Relaxed crystal structures

Ge2AsS2 (C2/m), relaxed in rev-vdW-DF2:
{"group": "C2/m", "cell": {"a": 19.345, "b": 3.525, "c": 7.093, "beta": 97.47}, "sites": [["Ge", "4i", 0.1057, 0, 0.383], ["Ge", "4i", 0.3379, 0, 0.0772], ["As", "4i", 0.238, 0, 0.3807], ["S", "4i", 0.0958, 0, 0.7619], ["S", "4i", 0.4288, 0, 0.828]]}

SnGeSe2 (Pmc21), relaxed in rev-vdW-DF2:
{"group": "Pmc2_1", "cell": {"a": 4.028, "b": 4.461, "c": 11.288}, "sites": [["Sn", "2a", 0, 0.1455, 0], ["Ge", "2b", 0.5, 0.3708, 0.2371], ["Se", "2a", 0, 0.2498, 0.7518], ["Se", "2b", 0.5, 0.2786, 0.4605]]}

Ge2SeS (Pmc21), relaxed in rev-vdW-DF2:
{"group": "Pmc2_1", "cell": {"a": 3.783, "b": 4.368, "c": 10.769}, "sites": [["Ge", "2a", 0, 0.109, 0], ["Ge", "2b", 0.5, 0.3507, 0.246], ["Se", "2a", 0, 0.2487, 0.7637], ["S", "2b", 0.5, 0.2541, 0.4689]]}

Ge2SeS (R3m), relaxed in rev-vdW-DF2:
{"group": "R3m", "cell": {"a": 3.882, "c": 20.061}, "sites": [["Ge", "3a", 0, 0, 0], ["Ge", "3a", 0, 0, 0.5064], ["Se", "3a", 0, 0, 0.7379], ["S", "3a", 0, 0, 0.2364]]}

Ge3TeSe2 (P3m1), relaxed in rev-vdW-DF2:
{"group": "P3m1", "cell": {"a": 4.05, "c": 10.349}, "sites": [["Ge", "1a", 0, 0, 0], ["Ge", "1b", "1/3", "2/3", 0.3206], ["Ge", "1c", "2/3", "1/3", 0.6804], ["Te", "1a", 0, 0, 0.4735], ["Se", "1b", "1/3", "2/3", 0.8094], ["Se", "1c", "2/3", "1/3", 0.13]]}

AlGeSe3 (P-31m), relaxed in rev-vdW-DF2:
{"group": "P-31m", "cell": {"a": 6.403, "c": 6.674}, "sites": [["Al", "2c", "1/3", "2/3", 0], ["Ge", "2e", 0, 0, 0.1766], ["Se", "6k", 0.3669, 0, 0.2476]]}

AlGeSe3 (R-3), relaxed in rev-vdW-DF2:
{"group": "R-3", "cell": {"a": 6.405, "c": 19.733}, "sites": [["Al", "6c", 0, 0, 0.3337], ["Ge", "6c", 0, 0, 0.0599], ["Se", "18f", 0.3682, 0.0016, 0.0835]]}
